Relaxed structures: Sr2SnI6

In Sr2SnI6, every Sr atom was replaced by Ca, Ba or Pb. Each began in the structure of Sr2SnI6, and the atoms and the lattice relaxed within its symmetry.

Sr2SnI6 (C2/m), relaxed in r2SCAN+rVV10 (our DFT code):
{"group": "C2/m", "cell": {"a": 19.372, "b": 4.664, "c": 8.842, "beta": 98.09}, "sites": [["I", "4i", 0.0042, 0.5, 0.7524], ["I", "4i", 0.1635, 0, 0.5857], ["I", "4i", 0.166, 0, 0.0682], ["Sn", "2a", 0, 0, 0], ["Sr", "4i", 0.166, 0.5, 0.3274]]}

Ca2SnI6 (C2/m), relaxed in rVV10 (our DFT code):
{"group": "C2/m", "cell": {"a": 19.059, "b": 4.499, "c": 8.7, "beta": 99.79}, "sites": [["Ca", "4i", 0.167, 0.5, 0.3348], ["I", "4i", 0.0006, 0.5, 0.7347], ["I", "4i", 0.1653, 0, 0.5881], ["I", "4i", 0.1714, 0, 0.0826], ["Sn", "2a", 0, 0, 0]]}

Ba2SnI6 (C2/m), relaxed in rVV10 (our DFT code):
{"group": "C2/m", "cell": {"a": 19.238, "b": 4.92, "c": 8.791, "beta": 90.63}, "sites": [["Ba", "4i", 0.1899, 0.5, 0.7248], ["I", "4i", 0.0067, 0.5, 0.7541], ["I", "4i", 0.1514, 0, 0.467], ["I", "4i", 0.1661, 0, 0.0043], ["Sn", "2a", 0, 0, 0]]}

Pb2SnI6 (C2/m), relaxed in rVV10 (our DFT code):
{"group": "C2/m", "cell": {"a": 19.281, "b": 4.58, "c": 8.807, "beta": 99.87}, "sites": [["I", "4i", 0.0058, 0.5, 0.7419], ["I", "4i", 0.1608, 0, 0.5949], ["I", "4i", 0.1704, 0, 0.0672], ["Pb", "4i", 0.1665, 0.5, 0.3315], ["Sn", "2a", 0, 0, 0]]}

Pb2SnI6 (C2/m), relaxed in LDA (SIESTA):
{"group": "C2/m", "cell": {"a": 18.748, "b": 4.436, "c": 8.577, "beta": 100.34}, "sites": [["I", "4i", 0.0066, 0.5, 0.7406], ["I", "4i", 0.16, 0, 0.5964], ["I", "4i", 0.171, 0, 0.065], ["Pb", "4i", 0.1665, 0.5, 0.3311], ["Sn", "2a", 0, 0, 0]]}

Ba2SnI6 (C2/m), held on the lattice of Sr2SnI6, relaxed in r2SCAN+rVV10 (our DFT code):
{"group": "C2/m", "cell": {"a": 19.374, "b": 4.664, "c": 8.843, "beta": 98.1}, "sites": [["Ba", "4i", 0.1928, 0.5, 0.262], ["I", "4i", 0.0114, 0.5, 0.2453], ["I", "4i", 0.1513, 0, 0.5147], ["I", "4i", 0.1617, 0, 0.9756], ["Sn", "2a", 0, 0, 0]]}

Ba2SnI6 (C2/m), held on the lattice of Sr2SnI6, relaxed in rVV10 (our DFT code):
{"group": "C2/m", "cell": {"a": 19.33, "b": 4.692, "c": 8.796, "beta": 97.28}, "sites": [["Ba", "4i", 0.1913, 0.5, 0.2662], ["I", "4i", 0.0084, 0.5, 0.2527], ["I", "4i", 0.1491, 0, 0.5221], ["I", "4i", 0.1637, 0, 0.978], ["Sn", "2a", 0, 0, 0]]}
